Relaxed structures from a DFT study of interstitial H in SiC (P63mc); 4H polytype

They can include metastable forms, forms that only their symmetry keeps from distorting, and reference structures, such as a clean host or a free molecule. Many lattices were held, and may come from another functional.

A supercell with the defect (36 C, 1 H and 36 Si atoms, charge +1), relaxed in r2SCAN:
73
Lattice="9.228 0 0 4.614 7.9917 0 0 0 10.0714" pbc="T T T"
Si 6.148 0 0
Si 4.618 2.658 0.004
Si 7.678 2.658 0.004
Si 6.148 5.331 0.004
H 1.541 1.738 1.232
C 3.078 0.001 1.893
C 9.225 0.001 1.893
C 1.538 2.603 1.935
C 4.618 2.664 1.892
C 7.686 2.663 1.893
C 3.077 5.313 1.878
C 6.152 5.331 1.89
C 9.227 5.313 1.878
C 10.766 7.986 1.887
Si 6.154 1.771 2.525
Si 4.623 4.441 2.525
Si 7.685 4.441 2.525
Si 10.769 4.46 2.499
Si 6.154 7.102 2.531
Si 9.236 7.097 2.52
Si 12.301 7.097 2.52
Si 3.146 1.754 2.584
Si 9.163 1.754 2.583
C 3.093 1.774 4.443
C 6.158 1.776 4.415
C 9.223 1.774 4.443
C 4.622 4.441 4.413
C 7.693 4.441 4.413
C 10.772 4.424 4.386
C 6.158 7.108 4.42
C 9.236 7.102 4.41
C 12.308 7.101 4.41
Si 1.541 2.658 5.041
Si 4.628 2.668 5.049
Si 7.681 2.668 5.049
Si 3.081 5.324 5.027
Si 6.155 5.329 5.041
Si 9.229 5.324 5.026
Si 4.612 7.981 5.046
Si 7.697 7.981 5.046
Si 10.769 7.989 5.037
C 6.152 0 6.923
C 4.621 2.664 6.929
C 7.684 2.664 6.929
C 10.766 2.666 6.928
C 6.152 5.327 6.927
C 9.23 5.33 6.914
C 12.303 5.33 6.914
C 7.693 7.989 6.928
C 13.839 7.989 6.928
Si 1.536 0.877 7.536
Si 3.087 3.558 7.529
Si 9.212 3.559 7.529
Si 10.764 6.215 7.547
Si 4.615 0.885 7.554
Si 7.685 0.885 7.554
Si 6.15 3.553 7.562
Si 4.613 6.213 7.552
Si 7.687 6.213 7.552
C 1.531 0.899 9.442
C 4.61 0.887 9.448
C 7.681 0.887 9.448
C 3.09 3.568 9.434
C 9.2 3.568 9.433
C 4.612 6.219 9.447
C 7.679 6.219 9.448
C 10.759 6.214 9.443
C 6.145 3.552 9.457
Si 10.762 2.725 9.876
Si 3.085 0.002 10.069
Si 9.212 0.002 10.069
Si 9.22 5.345 10.064
Si 12.305 5.345 10.064

A supercell with the defect (128 C, 1 H and 128 Si atoms, charge +1), relaxed in r2SCAN:
257
Lattice="12.304 0 0 6.152 10.6556 0 0 0 20.1428" pbc="T T T"
Si 6.155 0 0
Si 9.223 0 0
Si 4.624 2.66 0.001
Si 7.689 2.664 0
Si 10.754 2.66 0.001
Si 6.153 5.331 0
Si 9.225 5.331 0
Si 7.689 7.995 0.002
Si 10.765 7.997 -0.001
Si 16.917 7.997 -0.001
H 1.538 1.752 1.224
C 3.078 0.004 1.894
C 12.301 0.004 1.894
C 1.538 2.606 1.941
C 4.619 2.664 1.892
C 7.69 2.665 1.888
C 10.76 2.664 1.892
C 3.077 5.316 1.877
C 6.153 5.328 1.887
C 9.227 5.328 1.887
C 12.302 5.316 1.877
C 4.613 7.986 1.886
C 7.69 7.994 1.889
C 10.767 7.986 1.886
C 13.842 7.987 1.885
C 12.305 10.653 1.888
C 15.379 10.653 1.888
Si 6.163 1.773 2.525
Si 9.218 1.773 2.525
Si 4.623 4.44 2.524
Si 7.691 4.44 2.522
Si 10.758 4.44 2.524
Si 13.843 4.461 2.499
Si 6.154 7.103 2.523
Si 9.228 7.103 2.523
Si 12.306 7.103 2.52
Si 15.379 7.103 2.52
Si 7.691 9.764 2.532
Si 10.774 9.759 2.523
Si 13.843 9.764 2.522
Si 16.912 9.759 2.523
Si 3.144 1.753 2.586
Si 12.237 1.753 2.586
C 3.089 1.769 4.444
C 6.156 1.773 4.416
C 9.228 1.773 4.416
C 12.295 1.769 4.444
C 4.618 4.436 4.413
C 7.692 4.438 4.413
C 10.766 4.436 4.413
C 13.844 4.418 4.386
C 6.154 7.102 4.413
C 9.23 7.102 4.413
C 12.307 7.096 4.409
C 15.381 7.096 4.409
C 7.692 9.768 4.42
C 10.77 9.763 4.414
C 13.844 9.763 4.413
C 16.918 9.763 4.414
Si 1.539 2.654 5.05
Si 7.691 2.663 5.043
Si 3.079 5.32 5.033
Si 6.155 5.326 5.041
Si 9.227 5.326 5.041
Si 12.303 5.32 5.033
Si 4.614 7.985 5.04
Si 7.691 7.987 5.043
Si 10.768 7.985 5.04
Si 13.843 7.986 5.039
Si 12.307 10.651 5.042
Si 15.379 10.651 5.042
Si 4.627 2.664 5.056
Si 10.755 2.664 5.056
Si 6.149 10.641 5.054
Si 9.233 10.641 5.054
C 1.538 2.66 6.927
C 4.617 2.662 6.933
C 7.69 2.661 6.927
C 10.763 2.662 6.933
C 3.073 5.321 6.918
C 6.152 5.324 6.925
C 9.228 5.324 6.925
C 12.307 5.321 6.918
C 4.613 7.987 6.924
C 7.69 7.988 6.926
C 10.767 7.987 6.924
C 13.842 7.987 6.923
C 6.151 10.649 6.932
C 9.229 10.649 6.932
C 12.305 10.652 6.925
C 15.38 10.652 6.925
Si 1.537 0.881 7.561
Si 4.616 0.883 7.561
Si 7.689 0.884 7.558
Si 10.763 0.883 7.561
Si 3.076 3.548 7.56
Si 6.154 3.55 7.562
Si 9.225 3.55 7.562
Si 12.302 3.548 7.56
Si 4.612 6.211 7.555
Si 7.689 6.212 7.558
Si 10.766 6.211 7.555
Si 13.841 6.211 7.554
Si 6.15 8.872 7.561
Si 9.228 8.872 7.561
Si 12.304 8.875 7.557
Si 15.379 8.875 7.557
C 7.688 0.885 9.45
C 3.074 3.548 9.45
C 12.302 3.548 9.45
C 4.611 6.211 9.447
C 7.688 6.212 9.449
C 10.765 6.211 9.447
C 13.84 6.212 9.446
C 12.302 8.876 9.448
C 15.378 8.876 9.448
C 1.536 0.884 9.451
C 4.612 0.884 9.451
C 10.764 0.884 9.451
C 6.151 3.549 9.451
C 9.225 3.549 9.451
C 6.15 8.875 9.451
C 9.226 8.875 9.451
Si 1.537 2.661 10.073
Si 4.614 2.661 10.073
Si 7.689 2.661 10.074
Si 10.764 2.661 10.073
Si 3.075 5.325 10.072
Si 6.151 5.326 10.073
Si 9.227 5.326 10.073
Si 12.303 5.325 10.072
Si 4.612 7.988 10.072
Si 7.689 7.988 10.074
Si 10.766 7.988 10.072
Si 13.841 7.989 10.071
Si 6.15 10.652 10.074
Si 9.227 10.652 10.074
Si 12.304 10.653 10.073
Si 15.378 10.653 10.073
C 0 0 11.96
C 3.076 0 11.96
C 6.152 0 11.96
C 9.228 0 11.96
C 1.538 2.664 11.96
C 4.614 2.664 11.96
C 7.69 2.664 11.96
C 10.766 2.664 11.96
C 3.076 5.328 11.959
C 6.152 5.328 11.96
C 9.228 5.328 11.96
C 12.304 5.328 11.959
C 4.614 7.991 11.959
C 7.69 7.991 11.961
C 10.766 7.991 11.959
C 13.842 7.992 11.958
Si 3.077 1.777 12.587
Si 6.153 1.776 12.588
Si 9.228 1.776 12.588
Si 12.304 1.777 12.587
Si 4.615 4.441 12.587
Si 7.691 4.441 12.588
Si 10.766 4.441 12.587
Si 13.843 4.442 12.586
Si 6.153 7.105 12.589
Si 9.229 7.105 12.589
Si 12.305 7.106 12.587
Si 15.381 7.106 12.587
Si 7.691 9.768 12.588
Si 10.767 9.768 12.588
Si 13.843 9.768 12.588
Si 16.918 9.768 12.588
C 3.078 1.78 14.483
C 6.155 1.779 14.482
C 9.229 1.779 14.482
C 12.306 1.78 14.483
C 4.617 4.444 14.482
C 7.692 4.443 14.483
C 10.767 4.444 14.482
C 13.844 4.445 14.482
C 6.154 7.108 14.484
C 9.23 7.108 14.484
C 12.306 7.11 14.481
C 15.382 7.11 14.481
C 7.692 9.771 14.484
C 10.768 9.772 14.483
C 13.844 9.772 14.483
C 16.919 9.772 14.483
Si 3.078 0.002 15.1
Si 6.154 0.003 15.103
Si 9.228 0.003 15.103
Si 12.304 0.002 15.1
Si 4.618 2.667 15.098
Si 7.691 2.667 15.104
Si 10.764 2.667 15.098
Si 13.843 2.668 15.096
Si 6.154 5.331 15.103
Si 9.228 5.331 15.103
Si 12.304 5.334 15.097
Si 15.382 5.334 15.097
Si 4.616 7.996 15.103
Si 7.691 7.994 15.104
Si 10.766 7.996 15.103
Si 13.843 7.996 15.102
C 3.078 0.003 16.992
C 6.153 0.004 16.994
C 9.228 0.004 16.994
C 12.302 0.003 16.992
C 4.619 2.667 16.989
C 7.69 2.667 16.995
C 10.762 2.667 16.989
C 13.842 2.671 16.996
C 6.153 5.331 16.994
C 9.227 5.331 16.994
C 12.302 5.338 16.988
C 15.382 5.338 16.988
C 7.69 7.996 16.995
C 10.766 7.997 16.994
C 13.842 7.997 16.992
C 16.919 7.997 16.994
Si 1.537 0.883 17.599
Si 4.616 0.89 17.619
Si 7.689 0.891 17.623
Si 10.762 0.89 17.619
Si 3.09 3.565 17.593
Si 6.154 3.556 17.622
Si 9.224 3.556 17.622
Si 12.289 3.565 17.593
Si 4.617 6.222 17.619
Si 7.689 6.219 17.623
Si 10.761 6.222 17.619
Si 13.841 6.223 17.616
Si 6.152 8.882 17.622
Si 9.227 8.882 17.622
Si 12.303 8.883 17.622
Si 15.379 8.883 17.622
C 1.536 0.901 19.511
C 4.615 0.891 19.517
C 7.688 0.889 19.519
C 10.761 0.891 19.517
C 3.095 3.572 19.502
C 6.15 3.554 19.52
C 9.226 3.554 19.52
C 12.28 3.572 19.502
C 4.617 6.222 19.515
C 7.688 6.219 19.52
C 10.759 6.222 19.515
C 13.84 6.219 19.514
C 6.152 8.886 19.52
C 9.224 8.886 19.52
C 12.301 8.881 19.518
C 15.379 8.881 19.518
Si 13.841 2.725 19.935
Si 3.089 0.001 20.14
Si 12.289 0.001 20.14
Si 12.297 5.349 20.133
Si 15.385 5.349 20.133
Si 13.841 7.997 20.14

A supercell with the defect (36 C, 1 H and 36 Si atoms, charge +1), relaxed in HSE06 with r2SCAN's correction to the forces for the k-mesh:
73
Lattice="9.2062 0 0 4.6031 7.9728 0 0 0 10.0483" pbc="T T T"
Si 6.128 5.32 -0.001
H 1.806 1.653 1.371
C 3.073 0.005 1.888
C 1.506 2.608 1.874
C 4.604 2.664 1.885
C 7.655 2.66 1.881
C 3.075 5.305 1.873
C 6.14 5.321 1.882
C 9.213 5.29 1.873
C 10.739 7.967 1.88
C 13.806 7.972 1.883
Si 6.138 1.767 2.517
Si 9.139 1.754 2.546
Si 4.616 4.438 2.519
Si 7.668 4.429 2.516
Si 10.763 4.447 2.503
Si 6.137 7.086 2.524
Si 9.219 7.074 2.513
Si 12.273 7.083 2.513
Si 3.171 1.75 2.599
C 3.079 1.773 4.436
C 6.138 1.774 4.402
C 9.201 1.774 4.413
C 4.61 4.434 4.402
C 7.674 4.432 4.4
C 10.747 4.417 4.38
C 6.141 7.093 4.407
C 9.211 7.086 4.397
C 12.277 7.087 4.398
Si 4.617 2.668 5.041
Si 7.662 2.662 5.03
Si 10.734 2.656 5.029
Si 3.072 5.315 5.019
Si 6.139 5.318 5.028
Si 9.205 5.312 5.015
Si 7.675 7.96 5.036
Si 10.741 7.972 5.024
Si 13.805 7.968 5.029
C 3.068 0 6.912
C 6.133 0.001 6.905
C 9.2 0.001 6.908
C 4.602 2.66 6.914
C 7.66 2.658 6.907
C 10.734 2.66 6.909
C 6.135 5.317 6.909
C 9.204 5.318 6.897
C 12.27 5.317 6.9
Si 1.527 0.879 7.524
Si 4.6 0.884 7.535
Si 7.663 0.884 7.534
Si 3.067 3.549 7.52
Si 6.13 3.546 7.541
Si 9.186 3.549 7.513
Si 4.597 6.2 7.532
Si 7.666 6.199 7.534
Si 10.734 6.201 7.529
C 1.522 0.898 9.423
C 4.595 0.886 9.424
C 7.658 0.886 9.423
C 6.119 3.545 9.43
C 3.061 3.553 9.417
C 9.165 3.56 9.406
C 4.595 6.204 9.422
C 7.658 6.205 9.426
C 10.729 6.2 9.42
Si 10.708 2.709 9.914
Si 3.072 0.002 10.037
Si 6.131 0 10.044
Si 9.19 0.003 10.041
Si 4.593 2.655 10.043
Si 7.649 2.655 10.044
Si 9.195 5.328 10.037
Si 12.271 5.328 10.037

A supercell with the defect (36 C, 1 H and 36 Si atoms, charge +1), relaxed in PBEsol with r2SCAN's correction to the forces for the k-mesh:
73
Lattice="9.2371 0 0 4.6185 7.9995 0 0 0 10.0796" pbc="T T T"
Si 6.148 5.337 0
H 1.754 1.61 1.38
C 3.08 0.004 1.894
C 1.517 2.608 1.877
C 4.622 2.673 1.89
C 7.68 2.668 1.887
C 3.082 5.318 1.88
C 6.159 5.339 1.889
C 9.241 5.307 1.88
C 10.773 7.993 1.887
C 13.849 7.997 1.891
Si 6.158 1.771 2.525
Si 7.691 4.444 2.525
Si 4.63 4.451 2.527
Si 10.792 4.458 2.512
Si 6.156 7.109 2.534
Si 9.247 7.097 2.522
Si 12.311 7.104 2.522
Si 3.176 1.759 2.601
Si 9.165 1.76 2.559
C 3.089 1.779 4.45
C 6.159 1.779 4.416
C 9.231 1.779 4.43
C 4.625 4.448 4.417
C 7.698 4.447 4.415
C 10.782 4.43 4.395
C 6.16 7.117 4.422
C 9.241 7.109 4.412
C 12.317 7.11 4.413
Si 7.687 2.671 5.048
Si 10.77 2.664 5.047
Si 3.082 5.331 5.035
Si 6.159 5.336 5.045
Si 9.235 5.329 5.032
Si 10.776 7.998 5.041
Si 13.851 7.994 5.047
Si 4.631 2.676 5.057
Si 7.7 7.987 5.052
C 6.154 -0.001 6.927
C 9.23 0 6.932
C 4.618 2.667 6.936
C 7.686 2.666 6.931
C 10.77 2.668 6.933
C 6.154 5.333 6.932
C 9.235 5.334 6.92
C 12.311 5.334 6.922
C 7.696 7.998 6.935
Si 1.532 0.881 7.55
Si 3.078 3.559 7.544
Si 9.217 3.559 7.539
Si 4.615 0.886 7.559
Si 7.688 0.886 7.558
Si 6.15 3.557 7.565
Si 4.612 6.22 7.557
Si 7.691 6.219 7.558
Si 10.77 6.221 7.554
C 3.074 3.565 9.446
C 9.196 3.57 9.437
C 1.526 0.899 9.455
C 4.61 0.888 9.455
C 7.683 0.888 9.454
C 6.14 3.556 9.461
C 4.609 6.224 9.453
C 7.682 6.224 9.456
C 10.764 6.219 9.45
Si 10.748 2.718 9.95
Si 3.081 0.001 10.069
Si 9.219 0.002 10.074
Si 4.61 2.664 10.075
Si 7.675 2.663 10.076
Si 9.225 5.345 10.069
Si 12.311 5.345 10.069
Si 10.769 7.998 10.076
